Relaxed structures: Pnma TiSi(001) on R-3m LaCuO2(11-20)

5 cells of TiSi(001) on 3 of LaCuO2(11-20), with [110] along [2-201]; the film is strained by +0.1% and −5.0% in the plane and +1.1% along its normal. The learned potential PET-MAD placed the film on the substrate, for up to three pairs of terminations. DFT then relaxed up to 6 Å on each side of the interface, with the rest of the substrate held and the rest of the film rigid, and the same atoms of each slab alone.

The interface (30 Cu, 30 La, 60 O, 50 Si and 50 Ti atoms), relaxed in r2SCAN+rVV10:
220
Lattice="3.6285 6.178 0 -14.5333 6.178 0 0 0 44.8" pbc="T T F"
La -7.262 3.089 7.246
La -1.208 3.089 7.246
La -9.687 9.267 7.246
O -1.462 0.851 7.338
O -7.027 5.321 7.332
O -0.974 5.321 7.332
O -9.942 7.029 7.338
O -3.888 7.029 7.338
O -9.453 11.498 7.332
Cu -11.512 6.177 7.397
Cu -5.458 6.177 7.397
Cu 0.596 6.177 7.397
O 0.127 2.484 9.041
O -8.605 3.688 9.038
O -2.551 3.688 9.038
La -8.487 6.175 8.991
La -2.433 6.175 8.991
La 3.621 6.175 8.991
O -8.353 8.662 9.041
O -2.299 8.662 9.041
O -11.03 9.866 9.038
Cu -4.239 3.084 9.07
Cu -12.718 9.262 9.07
Cu -6.664 9.262 9.07
O -1.347 0.663 10.974
La -7.263 3.09 11
La -1.21 3.09 11
O -7.137 5.516 10.969
O -1.083 5.516 10.969
Cu -11.508 6.178 10.966
Cu -5.454 6.178 10.966
Cu 0.6 6.178 10.966
O -9.826 6.841 10.974
O -3.772 6.841 10.974
La -9.689 9.268 11
O -9.562 11.694 10.969
La 0 0 12.879
O 0.139 2.431 12.879
Cu -4.24 3.089 12.879
Cu 1.814 3.089 12.879
O -8.619 3.747 12.879
O -2.565 3.747 12.879
La -8.479 6.178 12.879
La -2.425 6.178 12.879
O -8.34 8.609 12.879
O -2.286 8.609 12.879
Cu -6.665 9.267 12.879
O -11.044 9.925 12.879
O -1.352 0.657 14.795
La -7.267 3.089 14.795
La -1.213 3.089 14.795
O -7.127 5.52 14.795
O -1.073 5.52 14.795
Cu -11.506 6.178 14.795
Cu -5.452 6.178 14.795
Cu 0.601 6.178 14.795
O -9.832 6.836 14.795
O -3.778 6.835 14.795
La -9.692 9.267 14.795
O -9.553 11.698 14.795
La 0 0 16.711
O 0.139 2.432 16.711
Cu -4.24 3.089 16.711
Cu 1.814 3.089 16.711
O -8.619 3.747 16.711
O -2.565 3.747 16.711
La -8.479 6.178 16.711
La -2.425 6.178 16.711
O -8.34 8.609 16.711
O -2.286 8.609 16.711
Cu -6.665 9.267 16.711
O -11.044 9.925 16.711
O -1.352 0.657 18.627
La -7.267 3.089 18.627
La -1.213 3.089 18.627
O -7.127 5.52 18.627
O -1.073 5.52 18.627
Cu -11.506 6.178 18.627
Cu -5.452 6.178 18.627
Cu 0.601 6.178 18.627
O -9.832 6.836 18.627
O -3.778 6.835 18.627
La -9.692 9.267 18.627
O -9.553 11.698 18.627
O 0.197 2.526 20.337
Cu 1.837 3.233 20.411
Cu -4.269 3.02 20.529
O -2.615 3.69 20.511
La -2.527 6.128 20.519
O -11.02 10.012 20.494
La -8.434 6.15 20.563
La -14.273 6.276 20.597
O -2.318 8.572 20.574
O -8.585 3.719 20.7
O -8.363 8.582 20.667
Cu -6.667 9.26 20.747
O -1.084 5.418 22.25
Cu 0.576 6.029 22.171
La -1.131 2.973 22.281
O 2.195 6.677 22.271
O -6.968 5.599 22.54
O -9.801 6.633 22.523
La -9.985 9.094 22.456
O -9.497 11.352 22.546
La -7.046 3.122 22.605
Cu -11.427 5.815 22.578
Cu -5.281 6.258 22.635
O -3.573 6.87 22.707
O 0.691 1.623 22.863
Cu -12.805 8.857 23.785
La 3.551 6.074 24.185
O -5.239 2.833 24.281
La -8.4 6.194 24.331
La -1.922 6.192 24.279
O -8.54 9.006 24.337
Cu -6.769 9.475 24.266
O -8.629 3.797 24.414
Cu -3.384 3.014 24.47
O -1.656 3.794 24.487
O -11.651 10.017 24.488
Ti -5.145 3.056 26.256
Ti -1.427 3.196 26.31
Si 0.434 7.534 26.343
Ti -8.628 9.262 26.251
Ti -12.08 9.438 26.286
Ti -5.004 9.374 26.303
Si -10.445 7.55 26.426
Si 0.533 1.684 26.513
Si -6.771 7.633 26.505
Si -3.298 7.612 26.561
Si 0.477 4.655 27.342
Si -6.84 4.627 27.376
Si -3.232 4.601 27.359
Si -10.452 4.659 27.35
Si -10.383 10.847 27.411
Ti -8.618 6.435 27.737
Ti -5.036 6.382 27.712
Ti -1.386 6.415 27.706
Ti -12.269 6.458 27.677
Ti 2.334 6.471 27.652
Ti -3.174 2.282 28.875
Si -5.007 4.016 28.896
Si -8.643 4.064 28.907
Si -1.373 4.063 28.89
Si 2.292 4.093 28.888
Ti -10.436 8.497 28.905
Ti -6.808 8.489 28.942
Si -8.606 10.238 28.905
Ti 0.471 2.347 28.966
Ti -3.205 8.486 28.957
Si -1.356 0.977 30.081
Ti -10.442 5.39 30.099
Ti -6.81 5.376 30.093
Ti -3.194 5.372 30.09
Ti 0.453 5.383 30.089
Si -5.002 7.141 30.105
Si -1.367 7.148 30.095
Si -12.251 7.165 30.09
Si -8.627 7.159 30.109
Ti -10.426 11.575 30.093
Ti -4.995 3.303 31.406
Ti -1.362 3.31 31.396
Ti -12.258 9.493 31.399
Ti -8.63 9.488 31.408
Ti -4.999 9.484 31.403
Si -3.176 1.542 31.5
Si 0.457 1.542 31.5
Si -10.445 7.72 31.5
Si -6.812 7.72 31.5
Si -3.18 7.72 31.5
Si -10.443 4.631 32.589
Si -6.81 4.631 32.589
Si -3.178 4.631 32.589
Si 0.455 4.631 32.589
Si -10.446 10.809 32.589
Ti -12.26 6.386 32.66
Ti -8.628 6.386 32.66
Ti -4.995 6.386 32.66
Ti -1.363 6.386 32.66
Ti 2.27 6.386 32.66
Ti -3.176 2.326 33.952
Ti 0.456 2.326 33.952
Si -8.626 4.074 33.989
Si -4.994 4.074 33.989
Si -1.362 4.074 33.989
Si 2.271 4.074 33.989
Ti -10.445 8.504 33.952
Ti -6.813 8.504 33.952
Ti -3.18 8.504 33.952
Si -8.63 10.252 33.989
Si -1.36 0.999 35.112
Ti -10.444 5.42 35.138
Ti -6.811 5.42 35.138
Ti -3.179 5.42 35.138
Ti 0.453 5.42 35.138
Si -12.261 7.177 35.112
Si -8.629 7.177 35.112
Si -4.996 7.177 35.112
Si -1.364 7.177 35.112
Ti -10.448 11.598 35.138
Ti -4.995 3.317 36.412
Ti -1.362 3.317 36.412
Ti -12.263 9.495 36.412
Ti -8.631 9.495 36.412
Ti -4.998 9.495 36.412
Si -3.178 1.58 36.669
Si 0.455 1.581 36.669
Si -10.446 7.758 36.669
Si -6.814 7.758 36.669
Si -3.182 7.758 36.669
Ti -12.262 6.213 37.536
Ti -8.629 6.213 37.536
Ti -4.997 6.213 37.536
Ti -1.365 6.213 37.536
Ti 2.268 6.213 37.536
Si -10.444 4.555 37.628
Si -6.811 4.555 37.628
Si -3.179 4.555 37.628
Si 0.454 4.555 37.628
Si -10.447 10.733 37.628

The strained slab of Pnma TiSi(001) alone (50 Si and 50 Ti atoms), relaxed in r2SCAN+rVV10:
100
Lattice="3.6285 6.178 0 -14.5333 6.178 0 0 0 25.6" pbc="T T F"
Si -3.178 1.424 7.154
Si 0.454 1.424 7.154
Si -10.447 7.602 7.154
Si -6.814 7.602 7.154
Si -3.182 7.602 7.154
Ti -4.993 3.08 7.254
Ti -1.36 3.08 7.254
Ti -12.261 9.258 7.254
Ti -8.629 9.258 7.254
Ti -4.996 9.258 7.254
Si -10.442 4.604 8.139
Si -6.809 4.604 8.139
Si -3.177 4.604 8.139
Si 0.455 4.605 8.139
Si -10.445 10.783 8.139
Ti -12.26 6.394 8.42
Ti -8.628 6.394 8.42
Ti -4.995 6.394 8.42
Ti -1.363 6.394 8.42
Ti 2.27 6.394 8.42
Ti -3.173 2.284 9.676
Ti 0.459 2.284 9.676
Si -8.625 4.045 9.689
Si -4.992 4.045 9.689
Si -1.36 4.045 9.689
Si 2.272 4.045 9.689
Ti -10.442 8.462 9.676
Ti -6.809 8.462 9.676
Ti -3.177 8.462 9.676
Si -8.629 10.223 9.689
Si -1.358 0.948 10.846
Si -12.259 7.126 10.846
Si -8.627 7.126 10.846
Si -4.995 7.126 10.846
Si -1.362 7.126 10.846
Ti -10.441 5.367 10.858
Ti -6.809 5.367 10.858
Ti -3.176 5.367 10.858
Ti 0.456 5.367 10.858
Ti -10.445 11.545 10.858
Ti -4.994 3.276 12.166
Ti -1.362 3.276 12.166
Ti -12.262 9.454 12.166
Ti -8.63 9.454 12.166
Ti -4.998 9.454 12.166
Si -3.176 1.514 12.255
Si 0.457 1.514 12.255
Si -10.444 7.692 12.255
Si -6.812 7.692 12.255
Si -3.18 7.692 12.255
Si -10.442 4.603 13.345
Si -6.81 4.603 13.345
Si -3.178 4.603 13.345
Si 0.455 4.603 13.345
Si -10.446 10.781 13.345
Ti -12.26 6.358 13.415
Ti -8.627 6.358 13.415
Ti -4.995 6.358 13.415
Ti -1.363 6.358 13.415
Ti 2.27 6.358 13.415
Ti -3.176 2.299 14.707
Ti 0.456 2.299 14.707
Si -8.626 4.046 14.744
Si -4.994 4.046 14.744
Si -1.361 4.046 14.744
Si 2.271 4.046 14.744
Ti -10.445 8.476 14.707
Ti -6.812 8.476 14.707
Ti -3.18 8.476 14.707
Si -8.63 10.224 14.744
Si -1.36 0.972 15.867
Ti -10.444 5.392 15.893
Ti -6.811 5.392 15.893
Ti -3.179 5.392 15.893
Ti 0.454 5.392 15.893
Si -12.261 7.149 15.867
Si -8.629 7.149 15.867
Si -4.996 7.149 15.867
Si -1.364 7.15 15.867
Ti -10.447 11.57 15.893
Ti -4.994 3.289 17.168
Ti -1.362 3.289 17.168
Ti -12.263 9.467 17.168
Ti -8.631 9.467 17.168
Ti -4.998 9.467 17.168
Si -3.178 1.553 17.424
Si 0.455 1.553 17.424
Si -10.446 7.731 17.424
Si -6.814 7.731 17.424
Si -3.181 7.731 17.424
Ti -12.262 6.185 18.292
Ti -8.629 6.185 18.292
Ti -4.997 6.185 18.292
Ti -1.365 6.185 18.292
Ti 2.268 6.185 18.292
Si -10.443 4.527 18.383
Si -6.811 4.527 18.383
Si -3.179 4.527 18.383
Si 0.454 4.527 18.383
Si -10.447 10.705 18.383
